Relaxed structures from a DFT study of pyridine adsorbed on fluorinated monoclinic HfO2(-111), with 18.3 F per nm²

They can include metastable forms and reference structures, such as a clean host or a free molecule. Learned potentials proposed many of the starting structures, and made any amorphous part.

A slab (C5F48H5Hf36NO48), relaxed in r2SCAN+rVV10 with the first 48 atoms held:
143
Lattice="11.8704 0 0 -4.9449 11.0328 0 0 0 32" pbc="T T F"
F 9.338 1.95 5.002
F 3.736 5.632 5
F -1.868 9.308 5
F 0.893 5.012 5.549
F 6.496 1.331 5.55
F 7.156 8.689 5.55
F 2.478 2.905 5.79
F 8.741 6.584 5.793
F 3.136 10.257 5.793
F -0.059 2.375 5.91
F 6.208 6.051 5.912
F 0.603 9.726 5.913
F 7.902 3.656 6.112
F 2.297 7.333 6.113
F -3.308 11.009 6.113
F 10.588 0.273 6.436
F 4.982 3.952 6.436
F -0.624 7.63 6.437
O 4.238 0.622 6.831
Hf 9.644 2.478 6.787
O -1.368 4.301 6.831
Hf 4.039 6.155 6.787
O 4.898 7.978 6.832
Hf -1.566 9.832 6.787
Hf 6.326 0.195 7.047
Hf 0.721 3.875 7.045
Hf 6.986 7.552 7.046
Hf 3.796 2.488 7.232
Hf -1.809 6.166 7.234
Hf 4.457 9.844 7.234
F 8.348 0.873 7.5
F 2.743 4.551 7.499
F -2.862 8.229 7.502
Hf 0.484 0.349 7.714
Hf 6.749 4.027 7.713
Hf 1.143 7.705 7.713
F 1.806 2.053 7.871
O 5.873 2.157 7.941
F 8.072 5.729 7.873
O 0.267 5.835 7.941
F 2.467 9.407 7.875
O 6.533 9.512 7.942
O -0.677 2.062 8.205
O 5.588 5.74 8.205
O -0.017 9.419 8.206
O 8.494 3.226 8.455
O 2.889 6.904 8.455
O -2.716 10.583 8.455
O 3.807 2.907 9.194
O -1.79 6.582 9.172
O 4.475 10.283 9.163
O 6.598 0.216 9.498
O 1.017 3.878 9.523
O 7.262 7.563 9.476
O 0.215 0.259 9.819
O 6.474 3.934 9.821
O 0.875 7.596 9.816
Hf 5.494 1.991 10.135
Hf -0.106 5.653 10.117
Hf 6.149 9.333 10.095
O 4.855 7.774 10.225
O 4.214 0.418 10.294
Hf -0.277 2.324 10.317
O -1.396 4.103 10.265
Hf 5.974 6.001 10.291
Hf 0.372 9.668 10.273
O 9.647 1.694 10.549
Hf 8.535 3.478 10.512
Hf 2.932 7.141 10.49
O -1.585 9.042 10.499
Hf -2.682 10.825 10.495
O 4.029 5.355 10.554
Hf 8.365 0.134 10.712
Hf -2.842 7.481 10.708
Hf 2.773 3.769 10.78
O 1.777 1.827 11.033
O 8.023 5.543 10.972
O 2.42 9.199 10.963
O 7.263 1.925 11.348
O -3.981 9.256 11.332
O 1.646 5.568 11.383
O 5.069 10.18 11.636
O 4.428 2.837 11.718
O -1.144 6.57 11.653
O 6.03 6.367 12.334
O 0.376 9.83 12.33
O -0.204 2.649 12.357
O 8.88 3.763 12.607
O 3.276 7.387 12.586
O -2.348 10.961 12.586
O 3.005 10.966 12.825
F 6.405 3.806 12.948
O -3.225 7.33 12.854
F 0.075 0.07 12.96
O 2.385 3.579 12.971
Hf 2.146 9.107 13.048
Hf 1.463 1.709 13.126
Hf 7.743 5.482 13.054
F 0.826 7.373 13.185
F 5.595 1.175 13.314
F -0.135 5.029 13.43
F 6.155 8.696 13.434
Hf 2.034 5.582 13.609
Hf -3.638 9.34 13.603
Hf 5.02 10.681 13.62
Hf 7.597 1.944 13.695
Hf -1.216 7.007 13.668
O 9.664 1.566 13.765
Hf 4.497 3.286 13.756
O 4.088 5.198 13.83
Hf 4.863 7.059 14.037
O -1.632 8.914 13.993
Hf -0.695 10.666 13.976
Hf -1.392 3.387 14.065
F 3.353 1.638 14.189
F -2.431 5.508 14.382
F 3.863 9.13 14.358
F 0.348 2.24 14.715
F 6.611 5.856 14.683
F 1.059 9.611 14.675
F -3.211 10.971 14.793
F 8.428 3.353 14.939
F 2.77 7.019 14.899
F 6.04 2.764 14.988
F 7.646 0.725 15.183
F 1.55 4.764 15.241
F 7.96 8.343 15.205
F 6.035 10.497 15.24
F -0.337 6.837 15.354
F 4.337 0.03 15.83
F -1.113 3.836 15.88
F 5.147 7.447 15.869
N 3.79 3.46 16.039
H 2.371 1.947 16.149
H 5.214 4.96 16.222
C 2.85 2.752 16.683
C 4.417 4.431 16.726
C 2.481 3.012 17.99
C 4.1 4.76 18.028
H 1.705 2.413 18.445
H 4.631 5.569 18.51
C 3.102 4.045 18.673
H 2.818 4.286 19.689

A slab (C5F48H5Hf36NO48), relaxed in r2SCAN+rVV10 with the first 48 atoms held:
143
Lattice="11.8704 0 0 -4.9449 11.0328 0 0 0 32" pbc="T T F"
F 9.338 1.95 5.002
F 3.736 5.632 5
F -1.868 9.308 5
F 0.893 5.012 5.549
F 6.496 1.331 5.55
F 7.156 8.689 5.55
F 2.478 2.905 5.79
F 8.741 6.584 5.793
F 3.136 10.257 5.793
F -0.059 2.375 5.91
F 6.208 6.051 5.912
F 0.603 9.726 5.913
F 7.902 3.656 6.112
F 2.297 7.333 6.113
F -3.308 11.009 6.113
F 10.588 0.273 6.436
F 4.982 3.952 6.436
F -0.624 7.63 6.437
O 4.238 0.622 6.831
Hf 9.644 2.478 6.787
O -1.368 4.301 6.831
Hf 4.039 6.155 6.787
O 4.898 7.978 6.832
Hf -1.566 9.832 6.787
Hf 6.326 0.195 7.047
Hf 0.721 3.875 7.045
Hf 6.986 7.552 7.046
Hf 3.796 2.488 7.232
Hf -1.809 6.166 7.234
Hf 4.457 9.844 7.234
F 8.348 0.873 7.5
F 2.743 4.551 7.499
F -2.862 8.229 7.502
Hf 0.484 0.349 7.714
Hf 6.749 4.027 7.713
Hf 1.143 7.705 7.713
F 1.806 2.053 7.871
O 5.873 2.157 7.941
F 8.072 5.729 7.873
O 0.267 5.835 7.941
F 2.467 9.407 7.875
O 6.533 9.512 7.942
O -0.677 2.062 8.205
O 5.588 5.74 8.205
O -0.017 9.419 8.206
O 8.494 3.226 8.455
O 2.889 6.904 8.455
O -2.716 10.583 8.455
O 3.815 2.904 9.171
O -1.791 6.605 9.163
O 4.468 10.263 9.196
O 6.623 0.2 9.524
O 0.996 3.886 9.475
O 7.259 7.571 9.499
O 0.209 0.256 9.822
O 6.481 3.918 9.816
O 0.875 7.614 9.818
Hf 5.499 1.975 10.117
Hf -0.116 5.655 10.095
Hf 6.154 9.346 10.136
O -1.411 4.096 10.225
O 4.21 0.425 10.267
Hf -0.291 2.324 10.291
Hf 5.978 5.99 10.272
O 4.874 7.774 10.293
Hf 0.384 9.679 10.319
Hf 8.538 3.463 10.491
O 4.02 5.365 10.499
Hf 2.924 7.148 10.495
O -1.563 9.05 10.549
Hf -2.675 10.833 10.512
O 9.634 1.677 10.555
Hf 2.764 3.803 10.707
Hf -2.845 7.489 10.712
Hf 8.379 0.091 10.781
O 1.758 1.866 10.972
O 8.026 5.521 10.963
O 2.438 9.182 11.034
O 1.624 5.578 11.331
O -3.947 9.28 11.348
O 7.251 1.89 11.383
O -1.197 6.501 11.636
O 4.461 2.893 11.652
O 5.089 10.191 11.72
O -0.234 2.691 12.334
O 5.983 6.154 12.329
O 0.457 10.005 12.358
O 2.614 0.085 12.608
O 8.881 3.708 12.587
O 3.257 7.282 12.585
O -3.26 7.289 12.825
F 0.141 0.13 12.948
O 2.381 3.654 12.854
Hf 7.752 5.429 13.048
F 0.734 7.425 12.959
O 3.045 10.934 12.974
Hf 1.478 1.805 13.053
Hf 2.123 9.063 13.128
F 6.431 3.696 13.185
F 6.258 8.533 13.319
F 5.469 1.353 13.431
F -0.11 5.019 13.435
Hf 7.642 1.906 13.606
Hf 1.969 5.663 13.6
Hf -1.245 7.004 13.62
Hf 4.389 3.33 13.668
Hf -3.611 9.301 13.695
O 9.695 1.521 13.83
O -1.545 8.922 13.763
Hf 5.159 10.641 13.758
Hf -1.401 3.382 14.038
O 3.973 5.237 13.992
Hf 4.912 6.989 13.975
Hf -0.731 10.742 14.067
F 4.015 8.991 14.187
F 3.173 1.831 14.382
F -2.402 5.452 14.358
F 0.347 2.179 14.683
F 6.664 5.934 14.675
F 1.008 9.596 14.717
F 2.389 7.299 14.79
F 8.376 3.341 14.898
F -2.778 10.707 14.941
F 6.703 10.125 14.99
F 7.152 1.093 15.241
F 1.695 4.671 15.204
F -0.235 6.822 15.243
F -3.562 8.082 15.184
F 5.265 3.163 15.356
F 4.991 7.378 15.831
F 4.495 0.161 15.881
F -1.117 3.768 15.871
N 4.443 10.812 16.038
H 10.796 1.294 16.22
H 3.04 9.285 16.15
C 9.996 0.766 16.72
C 3.501 10.104 16.68
C 9.655 1.114 18.011
C 3.107 10.384 17.975
H 2.329 9.785 18.428
H 10.171 1.936 18.488
C 8.65 0.402 18.65
H 8.344 0.658 19.656

A slab (C5F48H5Hf36NO48), relaxed in r2SCAN+rVV10 with the first 48 atoms held:
143
Lattice="11.8704 0 0 -4.9449 11.0328 0 0 0 32" pbc="T T F"
F 9.338 1.95 5.002
F 3.736 5.632 5
F -1.868 9.308 5
F 0.893 5.012 5.549
F 6.496 1.331 5.55
F 7.156 8.689 5.55
F 2.478 2.905 5.79
F 8.741 6.584 5.793
F 3.136 10.257 5.793
F -0.059 2.375 5.91
F 6.208 6.051 5.912
F 0.603 9.726 5.913
F 7.902 3.656 6.112
F 2.297 7.333 6.113
F -3.308 11.009 6.113
F 10.588 0.273 6.436
F 4.982 3.952 6.436
F -0.624 7.63 6.437
O 4.238 0.622 6.831
Hf 9.644 2.478 6.787
O -1.368 4.301 6.831
Hf 4.039 6.155 6.787
O 4.898 7.978 6.832
Hf -1.566 9.832 6.787
Hf 6.326 0.195 7.047
Hf 0.721 3.875 7.045
Hf 6.986 7.552 7.046
Hf 3.796 2.488 7.232
Hf -1.809 6.166 7.234
Hf 4.457 9.844 7.234
F 8.348 0.873 7.5
F 2.743 4.551 7.499
F -2.862 8.229 7.502
Hf 0.484 0.349 7.714
Hf 6.749 4.027 7.713
Hf 1.143 7.705 7.713
F 1.806 2.053 7.871
O 5.873 2.157 7.941
F 8.072 5.729 7.873
O 0.267 5.835 7.941
F 2.467 9.407 7.875
O 6.533 9.512 7.942
O -0.677 2.062 8.205
O 5.588 5.74 8.205
O -0.017 9.419 8.206
O 8.494 3.226 8.455
O 2.889 6.904 8.455
O -2.716 10.583 8.455
O 3.815 2.904 9.171
O -1.791 6.605 9.163
O 4.468 10.263 9.195
O 6.622 0.2 9.524
O 0.996 3.886 9.475
O 7.258 7.571 9.499
O 0.209 0.256 9.822
O 6.481 3.918 9.816
O 0.875 7.614 9.818
Hf 5.5 1.975 10.117
Hf -0.116 5.656 10.095
Hf 6.154 9.346 10.136
O -1.411 4.096 10.224
O 4.21 0.425 10.266
Hf -0.291 2.324 10.291
Hf 5.977 5.991 10.272
O 4.874 7.774 10.293
Hf 0.384 9.679 10.319
Hf 8.538 3.463 10.491
O 4.02 5.365 10.499
Hf 2.923 7.148 10.495
O -1.563 9.05 10.549
Hf -2.675 10.834 10.512
O 9.634 1.677 10.555
Hf 2.764 3.804 10.707
Hf -2.845 7.489 10.712
Hf 8.379 0.092 10.781
O 1.758 1.866 10.972
O 8.026 5.521 10.963
O 2.437 9.182 11.035
O 1.625 5.578 11.331
O -3.946 9.281 11.348
O 7.251 1.89 11.383
O -1.197 6.501 11.636
O 4.461 2.893 11.652
O 5.088 10.192 11.72
O -0.235 2.691 12.334
O 5.982 6.153 12.329
O 0.457 10.005 12.358
O 2.613 0.085 12.608
O 8.881 3.708 12.587
O 3.258 7.283 12.585
O -3.26 7.289 12.825
F 0.14 0.13 12.948
O 2.381 3.654 12.854
Hf 7.752 5.429 13.047
F 0.734 7.425 12.958
O 3.045 10.935 12.973
Hf 1.478 1.805 13.053
Hf 2.123 9.063 13.129
F 6.431 3.696 13.185
F 6.257 8.532 13.316
F 5.471 1.353 13.431
F -0.11 5.02 13.435
Hf 7.641 1.906 13.608
Hf 1.968 5.664 13.601
Hf -1.245 7.005 13.62
Hf 4.389 3.33 13.667
Hf -3.611 9.301 13.694
O 9.694 1.521 13.831
O -1.545 8.922 13.762
Hf 5.158 10.642 13.757
Hf -1.401 3.382 14.037
O 3.973 5.237 13.992
Hf 4.912 6.989 13.974
Hf -0.731 10.743 14.066
F 4.015 8.992 14.19
F 3.174 1.831 14.381
F -2.402 5.453 14.357
F 0.347 2.18 14.683
F 6.665 5.935 14.674
F 1.007 9.596 14.717
F 2.389 7.299 14.79
F 8.376 3.342 14.899
F -2.779 10.707 14.94
F 6.702 10.121 14.989
F 7.155 1.09 15.242
F 1.695 4.67 15.204
F -0.233 6.823 15.241
F -3.561 8.081 15.183
F 5.266 3.162 15.355
F 4.992 7.378 15.831
F 4.493 0.16 15.88
F -1.118 3.769 15.87
N 4.45 10.816 16.038
H 10.816 1.287 16.221
H 3.036 9.3 16.15
C 10.018 0.759 16.724
C 3.51 10.108 16.683
C 9.694 1.095 18.022
C 3.135 10.374 17.986
H 2.359 9.775 18.441
H 10.221 1.908 18.502
C 8.694 0.38 18.666
H 8.404 0.626 19.68

A slab (C5F48H5Hf36NO48), relaxed in r2SCAN+rVV10 with the first 48 atoms held:
143
Lattice="11.8704 0 0 -4.9449 11.0328 0 0 0 32" pbc="T T F"
F 9.338 1.95 5.002
F 3.736 5.632 5
F -1.868 9.308 5
F 0.893 5.012 5.549
F 6.496 1.331 5.55
F 7.156 8.689 5.55
F 2.478 2.905 5.79
F 8.741 6.584 5.793
F 3.136 10.257 5.793
F -0.059 2.375 5.91
F 6.208 6.051 5.912
F 0.603 9.726 5.913
F 7.902 3.656 6.112
F 2.297 7.333 6.113
F -3.308 11.009 6.113
F 10.588 0.273 6.436
F 4.982 3.952 6.436
F -0.624 7.63 6.437
O 4.238 0.622 6.831
Hf 9.644 2.478 6.787
O -1.368 4.301 6.831
Hf 4.039 6.155 6.787
O 4.898 7.978 6.832
Hf -1.566 9.832 6.787
Hf 6.326 0.195 7.047
Hf 0.721 3.875 7.045
Hf 6.986 7.552 7.046
Hf 3.796 2.488 7.232
Hf -1.809 6.166 7.234
Hf 4.457 9.844 7.234
F 8.348 0.873 7.5
F 2.743 4.551 7.499
F -2.862 8.229 7.502
Hf 0.484 0.349 7.714
Hf 6.749 4.027 7.713
Hf 1.143 7.705 7.713
F 1.806 2.053 7.871
O 5.873 2.157 7.941
F 8.072 5.729 7.873
O 0.267 5.835 7.941
F 2.467 9.407 7.875
O 6.533 9.512 7.942
O -0.677 2.062 8.205
O 5.588 5.74 8.205
O -0.017 9.419 8.206
O 8.494 3.226 8.455
O 2.889 6.904 8.455
O -2.716 10.583 8.455
O 3.811 2.924 9.153
O -1.794 6.602 9.166
O 4.461 10.28 9.207
O 6.59 0.149 9.48
O 1.02 3.863 9.459
O 7.257 7.595 9.502
O 0.224 0.249 9.816
O 6.461 3.953 9.8
O 0.878 7.612 9.814
Hf 5.534 1.958 10.062
Hf -0.095 5.631 10.069
Hf 6.122 9.365 10.15
O -1.364 4.076 10.206
O 4.204 0.41 10.26
Hf -0.3 2.298 10.279
Hf 5.984 6.007 10.304
O 4.852 7.791 10.268
Hf 0.378 9.665 10.287
O 9.655 1.682 10.545
Hf 8.522 3.469 10.511
Hf 2.924 7.14 10.509
Hf -2.667 10.823 10.493
O 4.045 5.356 10.579
O -1.579 9.038 10.561
Hf 2.751 3.796 10.688
Hf -2.875 7.467 10.707
Hf 8.348 0.156 10.809
O 1.758 1.847 11.016
O 8.002 5.548 10.967
O 2.417 9.191 11.044
O 7.274 1.918 11.146
O 1.636 5.553 11.315
O -3.963 9.289 11.39
O 4.396 2.788 11.597
O -1.174 6.498 11.605
O 5.134 10.278 11.756
O -0.305 2.4 12.382
O 6.081 6.414 12.354
O 0.426 10.026 12.365
O 9.117 3.927 12.495
O 3.294 7.319 12.595
O 2.627 0.009 12.653
F 6.344 3.912 12.762
O 2.411 3.615 12.873
O -3.195 7.292 12.872
F 0.811 7.411 12.87
O 2.972 10.939 12.993
Hf 1.501 1.781 13.09
Hf 7.774 5.39 13.1
Hf 2.177 9.052 13.114
F 5.721 1.407 13.304
F -0.064 4.861 13.322
F 0.221 0.022 13.435
Hf 4.507 3.325 13.486
Hf -1.146 6.906 13.534
F 6.274 8.73 13.593
Hf -3.485 9.268 13.634
Hf 1.968 5.608 13.72
O -1.448 8.824 13.821
Hf 5.003 10.717 13.783
Hf -1.469 3.29 13.948
O 4.055 5.195 13.935
Hf 4.927 7.021 14.006
Hf -0.618 10.682 13.973
O 9.403 1.575 14.14
F 3.402 1.765 14.322
F 3.973 9.009 14.282
F -2.36 5.522 14.442
F 7.989 3.539 14.598
F 0.428 2.323 14.706
F 6.657 5.879 14.712
F 0.929 9.35 14.7
Hf 7.333 1.57 14.758
F 2.603 7.149 14.866
F 0.155 6.535 14.999
F -2.486 10.629 15.042
F 5.68 2.986 15.141
F 1.851 4.524 15.275
F -3.736 8.346 15.282
F 5.499 0.531 15.472
F 5.831 10.531 15.51
F 3.095 10.956 15.526
F -1.434 3.639 15.831
F 5.064 7.331 15.879
H 6.691 3.94 16.767
N 7.862 2.233 16.878
H 9.157 0.638 17.152
C 7.44 3.425 17.349
C 8.823 1.581 17.561
C 7.947 3.986 18.502
C 9.381 2.092 18.717
H 7.574 4.948 18.825
H 10.163 1.534 19.212
C 8.942 3.315 19.198
H 9.374 3.744 20.093

A slab (C5F48H5Hf36NO48), relaxed in r2SCAN+rVV10 with the first 48 atoms held:
143
Lattice="11.8704 0 0 -4.9449 11.0328 0 0 0 32" pbc="T T F"
F 9.338 1.95 5.002
F 3.736 5.632 5
F -1.868 9.308 5
F 0.893 5.012 5.549
F 6.496 1.331 5.55
F 7.156 8.689 5.55
F 2.478 2.905 5.79
F 8.741 6.584 5.793
F 3.136 10.257 5.793
F -0.059 2.375 5.91
F 6.208 6.051 5.912
F 0.603 9.726 5.913
F 7.902 3.656 6.112
F 2.297 7.333 6.113
F -3.308 11.009 6.113
F 10.588 0.273 6.436
F 4.982 3.952 6.436
F -0.624 7.63 6.437
O 4.238 0.622 6.831
Hf 9.644 2.478 6.787
O -1.368 4.301 6.831
Hf 4.039 6.155 6.787
O 4.898 7.978 6.832
Hf -1.566 9.832 6.787
Hf 6.326 0.195 7.047
Hf 0.721 3.875 7.045
Hf 6.986 7.552 7.046
Hf 3.796 2.488 7.232
Hf -1.809 6.166 7.234
Hf 4.457 9.844 7.234
F 8.348 0.873 7.5
F 2.743 4.551 7.499
F -2.862 8.229 7.502
Hf 0.484 0.349 7.714
Hf 6.749 4.027 7.713
Hf 1.143 7.705 7.713
F 1.806 2.053 7.871
O 5.873 2.157 7.941
F 8.072 5.729 7.873
O 0.267 5.835 7.941
F 2.467 9.407 7.875
O 6.533 9.512 7.942
O -0.677 2.062 8.205
O 5.588 5.74 8.205
O -0.017 9.419 8.206
O 8.494 3.226 8.455
O 2.889 6.904 8.455
O -2.716 10.583 8.455
O 3.814 2.907 9.172
O -1.792 6.598 9.164
O 4.471 10.268 9.192
O 6.618 0.208 9.517
O 0.998 3.88 9.475
O 7.256 7.566 9.492
O 0.209 0.253 9.822
O 6.482 3.922 9.816
O 0.873 7.612 9.816
Hf 5.495 1.979 10.114
Hf -0.1 5.649 10.084
Hf 6.149 9.343 10.137
O -1.403 4.099 10.242
O 4.206 0.424 10.265
Hf -0.288 2.318 10.29
Hf 5.974 5.991 10.28
O 4.871 7.772 10.29
Hf 0.38 9.682 10.306
O 9.632 1.684 10.544
Hf 8.537 3.471 10.492
O 4.023 5.362 10.504
Hf 2.92 7.14 10.503
O -1.566 9.043 10.547
Hf -2.678 10.825 10.512
Hf 2.761 3.806 10.721
Hf -2.859 7.488 10.704
Hf 8.38 0.105 10.767
O 1.766 1.854 10.974
O 8.024 5.527 10.976
O 2.432 9.195 11.004
O 1.629 5.574 11.328
O -3.953 9.267 11.342
O 7.251 1.902 11.376
O -1.185 6.518 11.623
O 4.457 2.889 11.655
O 5.083 10.193 11.719
O -0.247 2.629 12.33
O 5.985 6.173 12.341
O 0.446 10.005 12.35
O 2.617 0.047 12.618
O 8.881 3.716 12.592
O 3.258 7.315 12.583
O -3.238 7.287 12.832
F 0.151 0.097 12.948
O 2.364 3.639 12.858
F 0.779 7.441 12.908
O 3.041 10.952 12.947
Hf 1.48 1.783 13.05
Hf 7.745 5.439 13.069
Hf 2.144 9.089 13.081
F 6.424 3.698 13.179
F -0.112 4.938 13.327
F 6.245 8.534 13.337
F 5.475 1.343 13.43
Hf 7.633 1.914 13.603
Hf -1.193 6.976 13.565
Hf 4.378 3.319 13.668
Hf 1.919 5.645 13.693
Hf -3.608 9.275 13.721
O 9.682 1.511 13.838
O -1.519 8.871 13.834
Hf 5.167 10.635 13.761
Hf -1.401 3.36 14.024
O 3.959 5.222 13.974
Hf 4.874 6.987 13.997
Hf -0.721 10.717 14.062
F 3.991 9.017 14.203
F 3.177 1.804 14.378
F -2.36 5.473 14.361
F 0.34 2.145 14.678
F 6.642 5.904 14.687
F 1.034 9.543 14.699
F 8.377 3.356 14.895
F 2.56 7.196 14.858
F 0.074 6.615 15.039
F 6.712 10.135 14.998
F -2.755 10.674 14.96
F 7.168 1.083 15.236
F 1.729 4.524 15.219
F -3.61 8.068 15.209
F 5.268 3.153 15.352
F -1.091 3.784 15.847
F 5.069 7.451 15.829
F 4.538 0.14 15.87
N 4.464 10.824 16.051
H 10.84 1.285 16.228
H 3.034 9.324 16.165
C 10.04 0.763 16.734
C 3.519 10.126 16.698
C 9.724 1.101 18.034
C 3.15 10.395 18.003
H 10.258 1.91 18.512
H 2.369 9.804 18.46
C 8.72 0.395 18.681
H 8.436 0.643 19.696
